Relaxed structures from a DFT study of these cases:
- an inhibitor layer of imidazole (bound by imidazole → C3H3N2* + ½ H2) on bare Cu(111)
- a full inhibitor layer of imidazole (bound by imidazole → C3H3N2* + ½ H2) on bare Cu(111)

They can include metastable forms and reference structures, such as a clean host or a free molecule. Learned potentials proposed many of the starting structures, and made any amorphous part.

A slab (C24Cu108H24N16), relaxed in r2SCAN+rVV10 with the first 54 atoms held:
172
Lattice="13.0813 0 0 -6.5407 11.3288 0 0 0 22.5" pbc="T T F"
Cu 2.907 0 6
Cu 7.267 0 6
Cu 11.628 0 6
Cu 0.727 1.259 6
Cu 5.087 1.259 6
Cu 9.448 1.259 6
Cu -1.454 2.518 6
Cu 2.907 2.518 6
Cu 7.267 2.518 6
Cu 0.727 3.776 6
Cu 5.087 3.776 6
Cu 9.448 3.776 6
Cu -1.454 5.035 6
Cu 2.907 5.035 6
Cu 7.267 5.035 6
Cu -3.634 6.294 6
Cu 0.727 6.294 6
Cu 5.087 6.294 6
Cu -1.454 7.553 6
Cu 2.907 7.553 6
Cu 7.267 7.553 6
Cu -3.634 8.811 6
Cu 0.727 8.811 6
Cu 5.087 8.811 6
Cu -5.814 10.07 6
Cu -1.453 10.07 6
Cu 2.907 10.07 6
Cu 1.454 0 8.056
Cu 5.814 0 8.056
Cu 10.174 0 8.056
Cu -0.727 1.259 8.056
Cu 3.634 1.259 8.056
Cu 7.994 1.259 8.056
Cu 1.454 2.518 8.056
Cu 5.814 2.518 8.056
Cu 10.174 2.518 8.056
Cu -0.727 3.776 8.056
Cu 3.634 3.776 8.056
Cu 7.994 3.776 8.056
Cu -2.907 5.035 8.056
Cu 1.454 5.035 8.056
Cu 5.814 5.035 8.056
Cu -0.727 6.294 8.056
Cu 3.634 6.294 8.056
Cu 7.994 6.294 8.056
Cu -2.907 7.553 8.056
Cu 1.454 7.553 8.056
Cu 5.814 7.553 8.056
Cu -5.087 8.811 8.056
Cu -0.727 8.811 8.056
Cu 3.634 8.811 8.056
Cu -2.907 10.07 8.056
Cu 1.454 10.07 8.056
Cu 5.814 10.07 8.056
Cu 4.348 2.497 10.049
Cu 10.891 3.773 10.049
Cu 6.524 6.276 10.038
Cu 4.367 0.002 10.126
Cu 2.187 1.229 10.088
Cu 10.891 1.236 10.132
Cu -0.035 2.505 10.078
Cu 8.723 2.493 10.136
Cu 2.188 3.799 10.094
Cu 6.548 3.758 10.116
Cu -0.01 5.024 10.056
Cu 4.343 5.005 10.09
Cu 8.724 5.02 10.142
Cu -2.203 6.309 10.143
Cu 2.176 6.294 10.078
Cu 8.714 7.527 10.111
Cu -0.016 7.572 10.107
Cu 4.343 7.577 10.143
Cu 2.171 8.768 10.089
Cu 6.537 8.8 10.15
Cu -4.368 10.06 10.104
Cu 4.346 10.057 10.143
Cu 2.165 11.307 10.148
Cu 6.544 11.317 10.054
Cu 6.541 1.25 10.156
Cu -2.178 8.795 10.163
Cu -0.014 10.065 10.16
Cu 5.058 6.222 12.041
Cu 0.692 6.253 12.038
Cu 11.694 0 12.123
Cu 0.724 1.314 12.076
Cu 2.825 2.545 12.086
Cu -1.409 2.563 12.145
Cu 0.729 3.772 12.102
Cu 4.996 3.767 12.104
Cu 9.543 3.803 12.138
Cu -1.39 5.019 12.067
Cu 7.211 5.034 12.119
Cu 7.195 7.475 12.112
Cu -3.734 8.754 12.112
Cu 2.91 9.917 12.143
Cu 2.865 0.08 12.159
Cu 7.173 0.082 12.214
Cu 9.469 1.082 12.204
Cu 4.999 1.363 12.177
Cu 7.406 2.56 12.183
Cu -3.514 6.274 12.246
Cu 0.769 8.755 12.178
Cu -5.816 10.116 12.166
Cu -1.476 10.134 12.185
Cu 2.862 5.023 12.254
Cu 2.872 7.398 12.255
Cu -1.382 7.541 12.285
Cu 5.04 8.675 12.27
C 10.379 2.984 13.744
C 7.439 6.264 13.725
C 5.33 2.629 13.764
C -3.594 9.58 13.829
C 1.783 9.662 13.789
C 6 10.57 13.77
N -2.64 10.552 13.92
N 9.925 1.736 14.048
N 6.661 2.662 14.039
C 2.892 6.093 14.013
N 8.749 6.213 14.093
N 1.001 10.738 14.075
C -1.103 7.227 14.198
N 5.48 9.376 14.153
H 0.868 5.648 14.544
N 1.826 5.815 14.848
N 3.958 6.303 14.828
H 5.645 6.354 14.832
H -0.924 9.229 14.818
H 0.156 0.856 14.916
N 4.689 2.931 14.94
N 10.841 3.545 14.897
H -1.803 4.495 14.906
N -1.107 6.087 14.928
N 6.693 6.325 14.863
N 6.317 11.249 14.917
H 3.688 3.046 15.012
N 2.18 9.141 14.991
N -0.965 8.256 15.085
H 2.793 8.342 15.081
N -4.138 9.45 15.063
C -2.62 11.021 15.222
H -4.863 8.785 15.294
C 10.12 1.526 15.379
C 6.839 2.984 15.35
C 0.919 10.874 15.43
H 4.588 0.474 15.538
C 8.807 6.236 15.452
C 5.479 9.323 15.517
H 7.821 3.084 15.788
H 6.922 0.354 15.897
H 9.855 0.599 15.86
C 10.688 2.657 15.922
C 5.606 3.154 15.931
C 7.522 6.306 15.943
C -3.547 10.329 15.943
H -3.345 6.221 15.994
C 1.659 9.876 16.016
C 5.998 10.496 16.01
C 3.551 6.136 16.124
H 5.109 8.469 16.061
C 2.216 5.831 16.152
C -0.996 6.436 16.258
C -0.91 7.793 16.372
H 10.977 2.885 16.936
H 5.317 3.428 16.932
H -1.001 5.694 17.043
H 1.531 5.652 16.961
H 4.235 6.236 16.955
H 7.156 6.323 16.958
H 1.848 9.638 17.05
H -3.828 10.38 16.982
H 6.149 10.842 17.019
H -0.821 8.45 17.219
